Relaxed structures: amorphous Zn75W14Sn11 oxide

A learned potential made each cell by melting and quenching, and DFT then relaxed it at 0 K.

A cell of the glass, with its volume free (O60Sn5W6Zn32), relaxed in r2SCAN+rVV10:
103
Lattice="10.7514 0 0 0 10.7514 0 0 0 10.7514" pbc="T T T"
W 5.499 3.745 0.014
O 1.815 9.326 0.046
Zn 1.968 0.668 0.122
O 10.437 3.26 0.107
O 4.324 5.045 0.458
O 2.35 3.273 0.701
O 3.833 7.761 0.658
Zn 10.598 5.804 0.984
O 9.214 8.85 1.021
O 8.478 1.536 1.215
O 5.771 2.617 1.354
Zn 7.595 7.602 1.529
O 3.039 0.057 1.578
W 2.568 8.804 1.668
O 6.615 9.535 1.675
Zn 4.627 6.468 1.914
O 1.568 7.251 1.887
Zn 10.215 2.806 2.026
Zn 8.211 10.53 2.229
O 9.215 6.525 2.291
Zn 2.238 4.064 2.444
O 0.406 4.596 2.466
O 6.366 6.525 2.504
Zn 10.325 8.126 2.648
Zn 7.192 2.664 2.664
O 0.229 1.262 2.916
O 1.116 9.428 2.897
Zn 3.366 1.156 3.06
O 3.811 8.785 3.091
O 8.811 3.569 3.222
O 3.502 5.465 3.22
Zn 5.638 9.689 3.271
O 9.444 9.721 3.607
O 7.483 1.01 3.775
O 2.969 2.858 3.79
Sn 9.742 5.334 3.843
Zn 2.125 6.664 3.824
O 5.922 3.323 4.085
W 0.306 0.007 4.23
O 4.75 0.405 4.288
Zn 6.588 6.793 4.344
O 0.273 6.879 4.305
O 2.124 0.255 4.638
Sn 4.22 4.171 4.676
O 6.456 8.7 4.769
Zn 9.166 2.601 4.912
Zn 8.321 9.228 5
Zn 3.455 9.533 4.951
O 8.24 5.984 5.1
Sn 6.158 1.581 5.212
O 10.407 4.113 5.335
O 10.068 1.006 5.375
O 2.846 7.733 5.492
O 5.376 5.679 5.626
O 0.259 9.486 5.811
Zn 3.018 1.459 5.947
O 2.778 5.053 5.975
Zn 0.872 7.709 5.991
O 4.537 2.714 6.241
O 7.619 2.82 6.156
Zn 7.139 4.677 6.205
O 1.506 2.347 6.61
O 6.744 0.352 6.703
Sn 0.987 4.283 6.809
Sn 3.935 6.615 6.828
Zn 8.994 6.696 6.845
O 8.367 8.573 6.813
Zn 6.412 9.222 6.756
O 3.808 10.43 6.755
O 0.238 6.268 7.136
Zn 8.069 1.504 7.503
O 4.954 8.256 7.492
Zn 9.922 9.639 7.462
Zn 0.729 1.219 7.903
Zn 4.086 3.618 7.912
O 7.787 5.523 7.86
O 9.666 0.672 8.242
W 3.382 9.454 8.253
O 1.787 10.249 8.33
O 2.7 7.642 8.377
O 10.653 3.814 8.478
O 2.348 4.235 8.454
O 4.629 5.608 8.463
Zn 6.409 6.273 9.02
Zn 0.429 6.709 9.032
O 10.265 8.458 8.962
Zn 8.876 4.454 9.223
O 8.181 2.534 9.3
O 1.806 1.901 9.442
O 4.982 2.761 9.375
O 4.413 10.041 9.583
Zn 8.685 7.811 9.907
O 7.714 10.586 9.938
W 1.304 3.619 9.992
Zn 3.287 6.373 9.986
O 9.572 6.07 10.115
W 8.895 1.121 10.22
O 6.814 7.726 10.19
O 1.463 5.589 10.345
O 6.967 4.666 10.38
Zn 10.672 9.348 10.63
Zn 6.01 9.477 10.592
O 10.589 0.539 10.678

A cell of the glass, with its volume free (O57Sn4W6Zn31), relaxed in r2SCAN+rVV10:
98
Lattice="10.647 0 0 0 10.647 0 0 0 10.647" pbc="T T T"
O 5.069 5.943 0.162
O 4.545 9.123 0.214
O 7.24 9.82 0.188
Zn 1.206 10.61 0.164
O 2.641 4.447 0.303
Zn 9.817 5.671 0.332
O 8.221 6.965 0.268
Zn 2.919 2.386 0.378
O 2.731 7.2 0.405
Zn 6.916 5.649 0.58
Sn 5.552 0.199 0.837
O 0.283 7.234 0.98
O 10.06 9.831 0.955
W 3.633 5.791 1.176
Zn 7.873 3.107 1.39
O 9.565 4.278 1.617
O 6.38 1.816 1.693
Zn 7.816 8.638 1.657
O 1.8 9.741 1.83
Zn 3.465 8.802 1.935
W 0.14 8.575 2.223
O 2.897 1.918 2.292
O 6.905 4.781 2.286
O 3.983 4.536 2.542
O 3.814 7.042 2.648
O 4.723 10.224 2.608
O 6.559 7.478 2.68
O 9.211 8.052 2.928
Zn 1.467 0.73 3.057
Zn 2.343 3.599 3.123
O 0.366 2.353 3.183
O 0.893 4.9 3.214
O 7.416 10.05 3.24
Zn 5.575 3.726 3.296
W 9.968 3.78 3.412
Zn 7.151 1.289 3.476
O 8.413 2.761 3.451
O 10.574 10.262 3.578
Zn 4.075 1.141 3.679
O 1.169 7.972 3.656
W 7.266 6.257 3.848
Zn 5.854 9.142 3.833
O 8.884 5.479 3.923
O 5.578 2.138 4.406
Zn 1.11 6.224 4.525
Zn 4.173 6.677 4.524
Zn 8.847 10.034 4.49
O 5.828 5.456 4.58
O 2.692 0.494 4.918
O 2.666 3.17 5.003
Zn 0.845 9.558 5.11
O 7.553 7.441 5.229
O 4.796 8.522 5.276
O 10.125 3.766 5.392
O 2.755 6.035 5.508
O 8.022 0.938 5.676
Zn 9.504 2.041 6.103
O 9.659 9.264 6.069
Zn 3.45 9.782 6.111
Zn 6.364 2.058 6.163
O 0.085 6.43 6.309
O 0.623 1.205 6.365
W 2.116 2.244 6.396
O 1.732 9.061 6.702
O 6.24 3.913 6.796
Zn 1.988 7.151 6.791
Sn 8.975 7.549 6.816
Zn 5.775 8.271 6.939
O 3.491 1.566 7.296
Sn 10.106 4.748 7.343
O 1.447 3.62 7.479
O 8.361 5.76 7.458
Zn 8.08 10.614 7.464
O 7.451 8.747 7.732
O 9.297 2.986 7.895
O 5.488 6.609 7.915
O 4.396 9.465 7.924
O 6.559 1.274 7.975
Zn 0.309 9.726 7.975
W 5.71 4.855 8.196
Zn 4.764 0.72 8.511
O 4.106 4.226 8.557
O 2.508 6.8 8.59
O 9.876 8.068 8.615
O 9.593 0.283 8.696
Zn 7.612 2.583 8.967
Zn 2.203 4.807 9.02
Zn 10.374 2.137 9.307
O 0.186 5.29 9.253
Sn 3.434 8.417 9.392
Zn 8.082 8.258 9.524
O 1.636 9.275 9.484
O 6.821 4.339 9.58
Zn 0.732 7.344 9.618
O 1.309 1.729 10.191
O 4.4 1.292 10.289
O 8.671 2.18 10.528
Zn 8.849 0.274 10.573

A cell of the glass, with its volume free (O60Sn5W6Zn32), relaxed in r2SCAN+rVV10:
103
Lattice="10.7278 0 0 0 10.7278 0 0 0 10.7278" pbc="T T T"
Zn 3.476 6.434 0.006
O 3.659 4.348 0.122
O 10.019 9.35 0.147
O 9.274 3.806 0.212
O 6.558 3.328 0.32
Zn 5.644 1.295 0.386
Zn 3.155 9.543 0.407
O 7.159 0.118 0.602
Zn 9.737 5.596 0.643
W 0.206 0.051 0.732
O 2.704 7.827 1.069
Zn 6.5 6.452 1.158
Zn 8.556 8.426 1.159
W 2.22 3.698 1.296
O 4.419 2.163 1.478
Zn 5.131 4.015 1.615
O 0.792 4.727 1.565
O 8.428 6.561 1.673
Zn 8.88 2.881 1.809
O 6.021 8.455 1.846
O 9.966 1.175 1.855
O 0.983 9.989 2.202
O 3.981 10.229 2.219
O 1.965 2.179 2.348
Zn 7.9 0.411 2.405
O 3.255 4.654 2.505
O 6.177 5.253 2.628
Zn 1.791 8.201 2.77
O 8.75 9.468 2.82
Sn 3.939 1.295 3.214
O 7.642 2.115 3.19
O 9.429 4.091 3.271
W 5.113 9.011 3.293
Zn 8.095 5.65 3.42
Zn 0.312 5.019 3.601
O 1.32 6.583 3.766
O 3.718 8.033 3.792
Zn 10.349 10.218 3.802
O 5.525 0.014 4.067
Zn 1.1 2.066 4.137
Zn 3.047 5.859 4.058
O 4.562 2.873 4.226
Zn 5.585 4.453 4.37
Zn 8.313 8.417 4.403
O 6.289 8.261 4.538
O 9.246 6.804 4.72
O 0.924 9.067 4.675
O 2.668 1.022 4.79
O 10.184 1.326 4.76
Sn 8.58 3.007 4.813
O 1.425 3.845 4.816
O 7.339 4.617 5.08
O 4.399 5.669 5.362
Zn 0.365 7.359 5.427
Zn 6.692 0.444 5.588
O 8.512 9.938 5.611
Zn 3.562 2.689 5.847
Zn 2.04 10.139 5.81
Zn 5.633 7.064 5.984
O 9.646 4.23 6.101
O 7.993 1.738 6.245
Zn 8.562 5.832 6.354
O 5.082 1.612 6.59
Sn 9.684 0.616 6.709
Sn 0.809 4.116 6.725
O 1.384 6.164 6.722
O 7.306 7.109 7.051
O 2.785 3.767 7.219
Zn 3.457 5.683 7.175
Zn 7.697 8.976 7.159
O 3.424 10.133 7.213
O 0.66 10.441 7.177
O 6.063 10.019 7.278
O 0.244 2.25 7.635
O 4.671 7.13 7.682
O 10.149 7.455 7.678
W 4.818 0.513 7.978
O 8.755 10.299 8.241
O 5.415 3.881 8.428
Zn 3.65 8.544 8.356
Zn 1.64 0.637 8.529
O 0.094 4.787 8.538
O 3.385 1.514 8.733
O 8.331 2.602 8.746
W 0.88 6.77 8.702
Zn 6.409 6.867 8.832
O 1.769 8.338 8.812
Zn 3.365 3.476 9.098
O 2.502 5.849 9.054
Zn 9.403 8.607 9.086
O 6.05 1.325 9.19
O 7.625 5.299 9.237
W 6.94 3.672 9.318
Sn 10.361 3.049 9.45
Zn 8.07 0.67 9.653
O 4.533 9.806 9.712
O 10.131 1.124 10.03
O 7.72 8.2 10.005
O 0.003 6.782 10.279
O 1.528 3.045 10.359
O 1.785 0.129 10.512
O 5.351 6.881 10.465
Zn 6.095 9.071 10.552

A cell of the glass, with its volume free (O58Sn4W6Zn32), relaxed in r2SCAN+rVV10:
100
Lattice="10.7742 0 0 0 10.7742 0 0 0 10.7742" pbc="T T T"
O 0.449 8.471 0.363
O 8.677 10.487 0.395
W 6.514 3.253 0.569
Zn 6.626 6.508 0.581
Zn 4.488 8.34 0.75
O 8.125 2.564 0.967
O 0.827 0.523 1.131
O 2.799 3.065 1.175
Zn 9.756 1.072 1.393
Zn 1.53 6.382 1.498
O 5.562 10.11 1.521
Zn 9.19 6.81 1.622
Sn 1.745 9.589 1.559
O 7.652 5.243 1.754
O 2.786 7.841 1.76
O 5.433 3.561 1.933
Zn 7.644 9.979 2.038
Zn 9.312 4.107 2.163
O 10.594 5.674 2.194
O 5.387 7.108 2.155
Zn 1.599 1.862 2.29
O 3.181 0.099 2.473
O 10.498 2.574 2.556
O 8.569 8.284 2.669
O 2.489 5.425 2.98
Zn 3.781 4.015 3.097
O 8.959 0.311 3.183
W 4.825 10.437 3.221
Zn 6.755 7.725 3.335
Zn 3.676 7.025 3.386
O 0.947 9.163 3.362
Zn 6.907 4.816 3.582
Zn 9.89 9.363 3.709
O 2.683 2.457 3.802
O 8.346 3.563 3.845
O 6.543 9.64 3.795
Zn 0.741 5.306 3.921
O 5.268 1.213 3.958
O 4.011 9.107 4.192
Sn 9.429 1.984 4.286
O 5.222 4.425 4.49
O 0.398 1.039 4.848
O 7.068 6.529 4.83
Zn 2.132 9.581 4.753
O 0.946 3.732 5.072
Zn 5.208 2.645 5.205
O 3.483 6.595 5.333
Zn 7.706 10.11 5.274
W 1.884 2.009 5.441
O 10.322 5.949 5.443
Zn 8.801 7.048 5.445
O 7.952 1.215 5.617
O 9.299 8.959 5.586
O 2.862 0.457 5.745
Zn 5.392 6.186 5.691
O 3.516 2.96 6.207
O 9.47 2.878 6.301
Zn 3.272 4.833 6.355
O 1.651 9.026 6.538
Sn 10.73 4.408 6.735
Zn 2.233 7.22 6.711
O 6.543 9.522 6.653
O 5.918 2.049 7.008
W 7.744 2.449 7.089
Zn 10.53 9.118 7.1
O 1.165 2.376 7.151
O 7.482 4.224 7.17
O 1.654 5.352 7.287
Zn 3.276 10.025 7.305
O 4.722 5.607 7.495
O 4.531 8.636 7.799
Zn 4.14 2.225 7.909
O 7.149 7.074 7.966
W 6.362 8.794 8.241
Zn 6.338 5.22 8.334
O 10.007 4.956 8.525
O 10.239 7.724 8.497
O 3.174 0.719 8.617
Zn 1.138 1.111 8.642
O 8.164 1.851 8.699
O 8.119 9.484 8.734
Zn 8.79 6.395 8.827
Zn 4.111 6.899 8.846
O 2.315 7.421 8.776
O 0.23 10.21 8.838
Zn 0.775 6.231 8.94
O 3.608 3.579 9.247
O 5.859 10.236 9.382
Zn 1.742 9.066 9.483
Zn 7.457 0.438 9.824
O 0.898 2.608 9.897
O 5.522 7.521 10.046
Sn 9.605 8.994 10.027
O 6.505 4.631 10.145
Zn 4.337 0.294 10.225
W 2.232 3.655 10.374
O 5.709 1.869 10.512
O 1.646 5.359 10.568
O 8.52 7.292 10.625
O 3.101 9.701 10.742

A cell of the glass, with its volume free (O60Sn5W6Zn32), relaxed in r2SCAN+rVV10:
103
Lattice="10.6943 0 0 0 10.6943 0 0 0 10.6943" pbc="T T T"
O 10.123 4.802 0.332
O 4.232 7.49 0.364
O 8.23 10.412 0.366
O 1.964 2 0.579
W 8.685 3.713 0.551
O 4.798 4.79 0.554
O 0.077 9.081 0.634
Zn 10.006 0.411 0.73
Sn 7.069 8.811 0.652
Zn 2.042 9.181 1.005
O 2.277 5.965 1.085
O 9.507 2.252 1.286
O 5.015 1.945 1.401
O 8.393 7.545 1.385
Zn 4.933 0.05 1.532
W 4.221 6.167 1.624
O 7.762 4.209 1.989
Zn 0.806 5.124 1.958
O 5.957 6.649 2.136
O 3.15 10.18 2.092
Sn 10.101 8.07 2.238
Zn 2.182 1.221 2.329
O 6.388 9.582 2.414
O 0.29 0.488 2.631
Zn 7.835 6.057 2.673
Zn 4.672 2.98 2.946
O 9.942 6.209 2.914
O 3.949 4.75 3.049
Zn 9.875 2.159 3.232
O 3.705 7.241 3.227
O 0.06 3.826 3.28
O 0.999 8.743 3.301
O 9.267 9.309 3.621
Zn 7.521 10.554 3.625
Zn 5.766 8.092 3.653
Zn 2.988 8.971 3.793
O 3.048 1.946 3.861
O 8.346 1.457 4.032
O 1.405 5.708 4.115
O 7.413 7.149 4.327
W 0.287 10.353 4.417
O 4.731 9.562 4.486
Zn 4.512 0.849 4.586
O 5.696 2.486 4.588
W 10.417 5.061 4.713
Sn 3.291 5.788 4.689
O 8.595 4.654 4.778
O 0.322 1.4 4.995
Zn 7.623 2.817 5.133
O 1.937 10.071 5.117
Zn 2.122 2.401 5.527
Sn 8.665 8.251 5.458
O 5.125 5.912 5.579
O 7.337 9.817 5.563
O 10.191 6.806 5.671
Zn 7.096 5.817 5.838
Zn 5.018 3.74 5.891
O 10.002 9.78 5.9
O 0.314 4.016 6.034
O 3.137 4.062 6.029
O 2.786 7.221 5.991
Zn 5.458 9.769 6.278
O 4.179 0.639 6.506
O 6.708 4.074 6.706
Zn 1.104 7.115 6.864
Zn 8.364 0.199 6.977
O 8.645 2.125 6.962
Zn 2.469 10.471 7.045
Zn 10.541 2.332 7.115
Zn 4.373 6.993 7.117
O 7.734 7.407 7.078
O 1.617 1.543 7.334
O 1.188 9.015 7.642
O 4.798 8.712 7.799
Zn 3.008 4.553 7.93
Zn 4.952 1.121 8.147
O 9.091 4.875 8.071
O 6.747 10.669 8.1
Sn 7.682 3.42 8.298
O 1.539 5.805 8.348
Zn 6.735 8.737 8.265
O 9.405 9.807 8.451
O 4.268 5.877 8.705
Zn 8.526 6.592 8.753
Zn 0.059 4.849 9.039
O 3.247 0.44 9.111
O 5.987 2.403 9.071
O 0.496 2.926 9.055
O 3.232 3.085 9.193
W 0.185 9.104 9.174
O 10.224 7.421 9.301
W 1.892 1.79 9.487
Zn 3.989 9.243 9.538
O 7.001 7.493 9.744
O 0.646 0.256 9.797
O 8.486 2.374 9.836
Zn 5.824 5.874 9.831
Zn 2.59 6.607 9.837
Zn 7.161 0.785 9.864
O 2.15 8.541 9.902
O 7.383 4.626 10.053
Zn 4.773 2.978 10.517
O 5.559 9.928 10.528

A cell of the glass, with its volume free (O60Sn5W6Zn32), relaxed in r2SCAN+rVV10:
103
Lattice="10.7236 0 0 0 10.7236 0 0 0 10.7236" pbc="T T T"
Zn 5.583 3.174 0.117
O 6.405 7.374 0.075
O 0.796 7.885 0.276
Zn 7.583 5.801 0.517
O 9.885 10.663 0.569
Zn 8.589 1.555 0.684
Zn 3.388 0.241 0.751
O 1.628 5.558 0.8
Zn 4.966 8.468 0.761
Zn 0.493 3.819 1.006
Zn 0.683 1.028 1.234
O 6.915 2.38 1.195
O 4.546 4.495 1.194
O 2.103 2.66 1.421
W 10.465 6.702 1.431
W 3.289 5.732 1.494
Zn 5.968 0.751 1.721
O 10.05 2.427 1.659
Zn 1.967 8.724 1.772
O 9.014 7.644 1.904
Zn 9.134 9.572 1.944
O 3.65 7.42 2.095
O 4.776 9.961 2.058
O 1.925 10.599 2.207
O 7.684 0.066 2.323
O 10.392 5.132 2.339
O 7.349 5.253 2.358
Zn 3.313 2.95 2.879
O 0.773 7.507 2.896
Zn 6.639 3.307 2.971
O 5.023 2.115 3.166
O 2.827 5.011 3.151
O 6.434 7.749 3.164
Zn 9.862 3.146 3.405
Sn 5.059 9.105 3.843
O 9.633 9.808 3.912
W 7.16 6.248 3.958
Zn 1.665 0.335 4.124
O 8.106 2.427 4.087
Sn 8.046 0.328 4.241
O 6.114 4.769 4.435
Zn 1.543 5.693 4.459
O 8.918 6.256 4.459
Zn 10.221 8.002 4.492
O 0.178 1.719 4.624
O 2.634 2.175 4.649
O 3.519 10.203 4.692
O 0.072 4.251 4.794
O 6.17 10.492 4.765
Zn 4.621 1.23 4.865
O 4.198 7.698 5.004
O 1.257 7.281 5.545
W 1.229 2.847 5.729
O 6.765 6.947 5.673
Sn 2.671 8.69 5.893
Zn 8.53 2.59 6.022
O 1.307 10.158 5.995
O 2.167 4.409 6.059
Zn 9.461 4.998 6.096
O 8.482 0.69 6.17
Zn 5.76 4.281 6.282
O 9.539 8.4 6.349
Zn 10.093 10.238 6.386
O 4.869 2.394 6.486
O 7.641 4.066 6.828
Zn 5.134 7.232 6.768
O 10.265 3.104 6.969
Zn 8.095 7.373 7.07
O 1.634 1.901 7.259
Zn 0.249 7.435 7.326
O 4.754 5.426 7.45
O 3.53 8.149 7.639
O 9.538 6.057 7.664
Zn 2.901 5.018 7.761
O 3.845 0.269 7.986
O 7.071 9.783 8.023
Zn 1.874 10.706 8.058
O 10.037 0.235 8.234
Zn 8.031 0.699 8.195
W 4.593 1.852 8.238
O 6.523 7.362 8.308
O 1.547 6.219 8.476
O 1.084 8.944 8.512
O 6.351 1.867 8.628
Sn 10.699 2.083 8.73
O 3.584 3.341 8.714
Zn 7.683 3.667 8.709
Zn 10.589 5.343 9.119
Zn 5.416 5.963 9.295
O 8.8 2.249 9.437
Sn 2.46 7.777 9.433
W 7.123 8.768 9.528
O 0.684 3.686 9.713
O 8.857 8.513 9.749
O 1.406 1.024 9.83
Zn 10.478 9.654 9.778
O 6.626 4.608 9.964
Zn 2.533 2.668 10.261
O 3.761 6.439 10.301
O 4.341 1.621 10.404
O 6.448 10.01 10.634
O 9.548 5.896 10.686
O 3.253 9.156 10.683
